Relaxed crystal structures

Ti2RuPd2 (I4/mmm), relaxed in r2SCAN:
{"group": "I4/mmm", "cell": {"a": 3.148, "c": 15.058}, "sites": [["Ru", "2a", 0, 0, 0], ["Ti", "4e", 0, 0, 0.3977], ["Pd", "4e", 0, 0, 0.1923]]}

Ti2IrPd2 (I4/mmm), relaxed in r2SCAN:
{"group": "I4/mmm", "cell": {"a": 3.211, "c": 14.609}, "sites": [["Ir", "2a", 0, 0, 0], ["Ti", "4e", 0, 0, 0.3948], ["Pd", "4e", 0, 0, 0.1942]]}

Ti2OsPd2 (I4/mmm), relaxed in r2SCAN:
{"group": "I4/mmm", "cell": {"a": 3.144, "c": 15.121}, "sites": [["Os", "2a", 0, 0, 0], ["Ti", "4e", 0, 0, 0.3977], ["Pd", "4e", 0, 0, 0.1927]]}

RhTi2Te4 (C2/m), relaxed in r2SCAN:
{"group": "I2/m", "cell": {"a": 6.795, "b": 3.888, "c": 12.523, "beta": 91.85}, "sites": [["Rh", "2a", 0, 0, 0], ["Ti", "4i", 0.9687, 0, 0.2543], ["Te", "4i", 0.3402, 0, 0.3711], ["Te", "4i", 0.3383, 0, 0.8914]]}

TiNi3Cu (P-3m1), relaxed in r2SCAN:
{"group": "P-3m1", "cell": {"a": 5.049, "c": 20.637}, "sites": [["Cu", "2d", "1/3", "2/3", 0.0518], ["Cu", "6i", 0.832, 0.168, 0.0494], ["Ti", "2c", 0, 0, 0.1568], ["Ni", "6i", 0.5004, 0.4996, 0.1499], ["Ti", "2d", "2/3", "1/3", 0.2505], ["Ni", "6i", 0.1728, 0.8272, 0.2501], ["Ti", "2c", 0, 0, 0.3479], ["Ni", "6i", 0.4944, 0.5056, 0.3509], ["Ti", "2d", "2/3", "1/3", 0.4483], ["Ni", "6i", 0.1656, 0.8344, 0.4504]]}

Ti4Pt13Au3 (P-3m1), relaxed in r2SCAN:
{"group": "P-3m1", "cell": {"a": 5.589, "c": 22.831}, "sites": [["Pt", "2d", "1/3", "2/3", 0.0534], ["Au", "6i", 0.8338, 0.1662, 0.0538], ["Ti", "2c", 0, 0, 0.1601], ["Pt", "6i", 0.5018, 0.4982, 0.1572], ["Ti", "2d", "2/3", "1/3", 0.2528], ["Pt", "6i", 0.1658, 0.8342, 0.2543], ["Ti", "2c", 0, 0, 0.3497], ["Pt", "6i", 0.5003, 0.4997, 0.353], ["Ti", "2d", "2/3", "1/3", 0.4479], ["Pt", "6i", 0.166, 0.834, 0.451]]}
